Relaxed structures: Lu2S2Te

In Lu2S2Te, one S atom in 10 was replaced by P or Cl. All runs used one cell of 25 atoms, in which the atoms and the lattice relaxed.

P substituting for S in Lu2S2Te (Immm), 1 in 10, spin-polarized, relaxed in r2SCAN:
25
Lattice="-6.1597 -2.6433 -6.4842 -6.1597 -2.6433 6.4842 -8.2133 5.2874 0" pbc="T T T"
Lu -6.149 -2.637 -4.295
S -10.233 0.014 -3.911
S -6.16 0 -3.864
S -8.176 -2.641 -2.558
S -8.22 2.631 -2.59
S -12.313 2.657 -2.59
P -12.319 -2.643 -2.536
Lu -16.426 0.001 -2.204
Lu -12.326 0.021 -2.236
Lu -8.214 0.001 -2.167
Lu -4.105 0 -2.167
Te -10.29 -0.088 -0.011
Te -18.487 0.049 -0.02
Te -14.365 -0.048 -0.02
Te -2.029 0.088 -0.011
Te -6.16 0 0.067
Lu -16.426 0.001 2.171
Lu -12.33 -0.005 2.189
Lu -8.267 -0.005 2.218
Lu -4.052 0.005 2.218
S -12.292 2.631 2.542
S -8.241 2.657 2.542
S -8.246 -2.657 2.573
S -10.303 -0.002 3.926
Lu -14.366 2.624 4.248

P substituting for S in Lu2S2Te (Immm), 1 in 10, spin-polarized, relaxed in PBEsol:
25
Lattice="-6.0442 -2.6188 -6.3857 -6.0442 -2.6188 6.3857 -8.0666 5.2552 0" pbc="T T T"
Lu -6.035 -2.613 -4.207
S -10.056 0.022 -3.894
S -8.039 -2.621 -2.488
S -12.09 2.648 -2.494
S -8.07 2.618 -2.494
P -12.091 -2.613 -2.414
Lu -16.124 0.014 -2.2
Lu -12.099 0.018 -2.213
Lu -8.066 0.001 -2.162
Lu -4.027 0.01 -2.162
Te -10.091 -0.219 -0.002
Te -14.107 -0.067 -0.017
Te -6.047 0.005 0.028
Te -18.141 0.096 -0.017
Te -2.002 0.23 -0.002
Lu -16.124 0.014 2.171
Lu -12.102 0.005 2.179
Lu -8.063 0.005 2.203
Lu -4.03 0.006 2.203
S -12.075 2.622 2.449
S -8.085 2.644 2.449
S -12.091 -2.613 2.523
S -8.081 -2.63 2.492
S -10.098 0.013 3.897
Lu -14.104 2.629 4.173

Cl substituting for S in Lu2S2Te (Immm), 1 in 10, relaxed in r2SCAN:
25
Lattice="-6.0935 -2.6413 -6.4768 -6.0935 -2.6413 6.4768 -8.1293 5.2933 0" pbc="T T T"
Lu -14.208 2.657 -4.265
S -10.199 -0.013 -3.911
S -8.122 -2.651 -2.541
Cl -12.188 -2.638 -2.502
S -8.134 2.612 -2.507
S -12.185 2.688 -2.507
Lu -16.253 0.009 -2.218
Lu -8.122 -0.029 -2.21
Lu -4.068 0.035 -2.21
Lu -12.213 0.141 -2.179
Te -14.227 -0.061 0.001
Te -10.188 -0.059 -0.017
Te -6.095 0.003 0.024
Te -18.279 0.078 0.001
Te -2.002 0.065 -0.017
Lu -8.219 -0.001 2.118
Lu -3.971 0.007 2.118
Lu -16.253 0.009 2.199
Lu -12.205 0.001 2.212
S -12.188 -2.638 2.535
S -8.097 2.628 2.538
S -12.222 2.672 2.538
S -8.084 -2.622 2.566
S -10.161 0.016 3.936
Lu -14.2 2.518 4.297

Cl substituting for S in Lu2S2Te (Immm), 1 in 10, relaxed in PBEsol:
25
Lattice="-6.004 -2.6252 -6.3621 -6.004 -2.6252 6.3621 -8.0101 5.2613 0" pbc="T T T"
Lu -5.989 -2.618 -4.163
S -10.052 -0.01 -3.887
Cl -12.009 -2.622 -2.43
S -8.004 -2.635 -2.448
S -8.014 2.596 -2.41
S -12.007 2.671 -2.41
Lu -16.015 0.009 -2.208
Lu -8.006 -0.026 -2.194
Lu -4.005 0.033 -2.194
Lu -12.037 0.134 -2.163
Te -14.023 -0.086 0.002
Te -10.042 -0.094 -0.017
Te -6.005 0.003 0.019
Te -18.006 0.103 0.002
Te -1.969 0.101 -0.017
Lu -8.095 0 2.105
Lu -3.916 0.006 2.105
Lu -16.015 0.009 2.19
Lu -12.026 -0.001 2.199
S -12.009 -2.622 2.447
S -7.981 2.616 2.441
S -12.04 2.651 2.441
S -7.962 -2.609 2.475
S -10.011 0.016 3.914
Lu -13.988 2.509 4.199
